Relaxed surfaces of GaZn10S12Cu (P31m)

Miller indices refer to the conventional cell with roughly a = 6.6 Å, c = 12.5 Å. A slab's termination, or an adsorbate's site, needn't be the most stable one. Unless it was free, the lattice is the bulk crystal's, which may come from another functional.

A (10-10) slab (2 Cu, 2 Ga, 24 S and 20 Zn atoms), relaxed in r2SCAN:
48
Lattice="6.5869 0 0 0 12.4775 0 0 0 23.7191" pbc="T T F"
S 2.343 5.41 6.868
S 6.467 2.327 6.966
S 6.56 8.539 6.996
S 2.248 11.712 7.134
Zn 1.833 3.358 7.448
Zn 0.267 0.251 7.588
Zn 0.455 6.366 7.571
Zn 1.881 9.496 7.616
Zn 5.516 3.174 8.901
Cu 3.215 6.118 8.861
Zn 5.481 9.144 8.92
S 3.275 2.287 9.016
S 5.473 5.457 8.982
S 3.3 8.45 9.004
S 5.446 11.623 9.048
Ga 3.295 12.474 8.992
S 2.215 5.424 10.842
Zn 0.001 0.005 10.946
S 6.564 2.299 10.867
Zn 6.571 6.099 10.938
S 0.011 8.516 10.883
Zn 2.24 9.172 10.909
S 2.219 11.638 10.877
Zn 2.165 3.154 10.983
Zn 5.458 3.154 12.736
Zn 3.295 0.005 12.773
Zn 3.278 6.099 12.781
S 3.304 8.516 12.837
Zn 5.533 9.172 12.81
S 5.512 11.638 12.842
S 3.271 2.299 12.852
S 5.508 5.424 12.877
S 6.568 2.287 14.703
S 2.179 5.457 14.738
S 0.006 8.45 14.715
S 2.152 11.623 14.671
Ga 0.001 12.474 14.727
Zn 2.223 3.174 14.818
Zn 2.188 9.144 14.799
Cu 6.509 6.118 14.859
Zn 3.56 0.251 16.131
Zn 3.749 6.366 16.149
Zn 5.174 9.496 16.103
Zn 5.127 3.358 16.272
S 5.541 11.712 16.585
S 3.267 8.539 16.723
S 3.173 2.327 16.754
S 5.636 5.41 16.851

A (10-10) slab (3 Cu, 3 Ga, 36 S and 30 Zn atoms), relaxed in r2SCAN with the first 40 atoms held:
72
Lattice="6.5869 0 0 0 12.4775 0 0 0 29.4236" pbc="T T F"
Zn 0 0.045 10.909
S 0 2.329 10.909
Zn 2.175 3.203 10.945
S 2.207 5.465 10.889
Zn 0 6.15 10.909
S 0 8.566 10.909
Zn 2.213 9.23 10.88
S 2.217 11.685 10.872
Zn 3.293 0.045 12.81
S 3.293 2.329 12.81
Zn 5.468 3.203 12.774
S 5.501 5.465 12.83
Zn 3.293 6.15 12.81
S 3.293 8.566 12.81
Zn 5.506 9.23 12.84
S 5.51 11.685 12.847
Ga 0 0.032 14.712
S 0 2.304 14.712
Zn 2.237 3.203 14.712
S 2.172 5.465 14.712
Cu 0 6.211 14.712
S 0 8.528 14.712
Zn 2.162 9.23 14.712
S 2.153 11.685 14.712
Zn 3.293 0.045 16.613
S 3.293 2.329 16.613
Zn 5.468 3.203 16.649
S 5.501 5.465 16.593
Zn 3.293 6.15 16.613
S 3.293 8.566 16.613
Zn 5.506 9.23 16.584
S 5.51 11.685 16.576
Zn 0 0.045 18.515
S 0 2.329 18.515
Zn 2.175 3.203 18.479
S 2.207 5.465 18.535
Zn 0 6.15 18.515
S 0 8.566 18.515
Zn 2.213 9.23 18.544
S 2.217 11.685 18.552
S 2.35 5.458 6.883
S 6.474 2.369 6.986
S 6.553 8.579 7.008
S 2.25 11.749 7.131
Zn 1.843 3.4 7.441
Zn 0.269 0.286 7.583
Zn 0.451 6.402 7.565
Zn 1.88 9.533 7.613
Zn 5.543 3.207 8.94
Cu 3.202 6.146 8.894
Zn 5.479 9.172 8.938
Ga 3.294 0.039 8.99
S 3.291 2.328 9.002
S 5.47 5.492 8.974
S 3.295 8.483 9.001
S 5.441 11.657 9.039
Ga 3.294 0.039 20.433
S 3.291 2.328 20.422
S 5.47 5.492 20.45
S 3.295 8.483 20.423
S 5.441 11.657 20.385
Zn 5.543 3.207 20.484
Cu 3.202 6.146 20.53
Zn 5.479 9.172 20.485
Zn 0.269 0.286 21.84
Zn 1.88 9.533 21.81
Zn 0.451 6.402 21.859
Zn 1.843 3.4 21.983
S 2.25 11.749 22.292
S 6.474 2.369 22.437
S 6.553 8.579 22.416
S 2.35 5.458 22.541
